Relaxed structures from a DFT study of CHC adsorbed on Ru/Si-terminated CsCl-type RuSi(110)

They can include metastable forms and reference structures, such as a clean host or a free molecule. Learned potentials proposed many of the starting structures, and made any amorphous part.

A slab (C2HRu32Si32), relaxed in rev-vdW-DF2 with the first 32 atoms held:
67
Lattice="10.1525 0 0 -3.3842 9.5719 0 0 0 22.5" pbc="T T F"
Ru 0.846 1.196 6
Si 3.384 1.196 6
Ru 5.922 1.196 6
Si 8.46 1.196 6
Si 0 3.59 6
Ru 2.538 3.59 6
Si 5.076 3.59 6
Ru 7.614 3.59 6
Ru -0.846 5.982 6
Si 1.692 5.982 6
Ru 4.23 5.982 6
Si 6.768 5.982 6
Si -1.692 8.375 6
Ru 0.846 8.375 6
Si 3.384 8.375 6
Ru 5.922 8.375 6
Si 0 0 8.072
Ru 2.538 0 8.072
Si 5.076 0 8.072
Ru 7.614 0 8.072
Ru -0.846 2.393 8.072
Si 1.692 2.393 8.072
Ru 4.23 2.393 8.072
Si 6.768 2.393 8.072
Si -1.692 4.786 8.072
Ru 0.846 4.786 8.072
Si 3.384 4.786 8.072
Ru 5.922 4.786 8.072
Ru -2.538 7.179 8.072
Si 0 7.179 8.072
Ru 2.538 7.179 8.072
Si 5.076 7.179 8.072
Ru 0.837 1.193 10.092
Ru 5.901 1.197 10.149
Ru 2.538 3.599 10.092
Ru 7.606 3.588 10.085
Ru -0.848 5.99 10.085
Ru 4.253 5.969 10.08
Ru 0.838 8.395 10.149
Ru 5.943 8.358 10.079
Si 3.379 1.2 10.175
Si 8.465 1.2 10.164
Si -0.013 3.599 10.182
Si 5.082 3.599 10.177
Si 1.69 5.977 10.164
Si 6.771 5.981 10.181
Si 3.421 8.35 10.167
Si -1.7 8.367 10.177
Ru 9.262 2.399 12.126
Ru 0.826 4.826 12.126
Ru 5.928 4.767 12.128
Ru 2.574 7.096 12.109
Ru -2.518 7.179 12.128
Ru 4.32 9.565 12.109
Ru 2.48 0.125 12.183
Ru 4.093 2.406 12.183
Si 1.58 2.473 12.211
Si -1.692 4.786 12.237
Si 5.088 7.171 12.244
Si 0.026 0.027 12.336
Si 6.721 2.364 12.266
Si 3.368 4.752 12.337
Si 0.011 7.233 12.266
Si 1.939 9.397 12.306
C 4.194 0.624 13.463
C 3.186 1.336 13.94
H 2.773 1.629 14.9

A slab (C2HRu32Si32), relaxed in rev-vdW-DF2 with the first 32 atoms held:
67
Lattice="10.1525 0 0 -3.3842 9.5719 0 0 0 22.5" pbc="T T F"
Ru 0.846 1.196 6
Si 3.384 1.196 6
Ru 5.922 1.196 6
Si 8.46 1.196 6
Si 0 3.59 6
Ru 2.538 3.59 6
Si 5.076 3.59 6
Ru 7.614 3.59 6
Ru -0.846 5.982 6
Si 1.692 5.982 6
Ru 4.23 5.982 6
Si 6.768 5.982 6
Si -1.692 8.375 6
Ru 0.846 8.375 6
Si 3.384 8.375 6
Ru 5.922 8.375 6
Si 0 0 8.072
Ru 2.538 0 8.072
Si 5.076 0 8.072
Ru 7.614 0 8.072
Ru -0.846 2.393 8.072
Si 1.692 2.393 8.072
Ru 4.23 2.393 8.072
Si 6.768 2.393 8.072
Si -1.692 4.786 8.072
Ru 0.846 4.786 8.072
Si 3.384 4.786 8.072
Ru 5.922 4.786 8.072
Ru -2.538 7.179 8.072
Si 0 7.179 8.072
Ru 2.538 7.179 8.072
Si 5.076 7.179 8.072
Ru 0.848 1.207 10.079
Ru 5.947 1.195 10.076
Ru 2.546 3.615 10.15
Ru 7.632 3.587 10.091
Ru -0.839 5.978 10.105
Ru 4.203 6.01 10.132
Ru 0.861 8.383 10.098
Si 3.404 8.397 10.149
Ru 5.935 8.375 10.085
Si 3.385 1.184 10.16
Si 8.467 1.197 10.172
Si 0 3.598 10.198
Si 5.103 3.57 10.171
Si 1.68 5.989 10.196
Si 6.765 5.979 10.171
Si -1.7 8.374 10.181
Ru 2.506 0.021 12.122
Ru 4.259 2.305 12.108
Ru -0.836 2.374 12.128
Ru 5.939 4.78 12.116
Ru 7.583 7.155 12.132
Ru 4.247 9.55 12.11
Si 1.673 2.389 12.199
Ru 0.816 4.87 12.202
Si -0.095 7.242 12.216
Ru 2.435 7.233 12.21
Si 6.763 2.381 12.255
Si -1.676 4.765 12.301
Si 5.039 7.144 12.261
Si 6.759 9.538 12.254
Si 1.671 9.561 12.329
Si 3.518 4.592 12.357
C 2.343 5.987 13.652
C 2.332 4.701 13.982
H 2.301 4.1 14.887
